Relaxed structures: ZrSSe on PtSeTe

In the stack, the two sheets are strained by up to about 3% to share a cell.

The stack (Pt7S7Se14Te7Zr7), relaxed in r2SCAN+rVV10:
42
Lattice="10.0127 0 0 5.0063 8.6712 0 0 0 23.3524" pbc="T T F"
Se 4.291 0.826 6.974
Se 10.726 2.064 6.974
Se 7.151 3.304 6.974
Se 3.576 4.541 6.974
Se 10.013 5.782 6.973
Se 6.437 7.02 6.975
Se 12.874 8.257 6.974
Pt 0 0 8.31
Pt 6.438 1.237 8.306
Pt 2.857 2.477 8.306
Pt 9.297 3.718 8.306
Pt 5.722 4.957 8.308
Pt 12.159 6.192 8.307
Pt 8.583 7.433 8.308
Te 5.003 2.889 9.745
Te 2.147 0.409 9.76
Te 8.585 1.658 9.756
Te 11.44 4.129 9.761
Te 7.867 5.37 9.759
Te 4.287 6.607 9.762
Te 10.733 7.842 9.755
Se 8.175 0.577 13.366
Se 1.74 1.824 13.361
Se 5.319 3.062 13.379
Se 8.895 4.295 13.361
Se 12.469 5.54 13.36
Se 6.033 6.778 13.358
Se 9.601 8.016 13.366
Zr 0.311 0.169 14.967
Zr 3.886 1.408 14.968
Zr 7.462 2.648 14.968
Zr 11.037 3.885 14.97
Zr 4.6 5.126 14.969
Zr 8.177 6.365 14.968
Zr 11.754 7.602 14.969
S 6.031 0.994 16.332
S 9.608 2.234 16.329
S 3.17 3.473 16.33
S 6.748 4.715 16.331
S 10.322 5.95 16.328
S 13.9 7.189 16.333
S 7.46 8.429 16.332
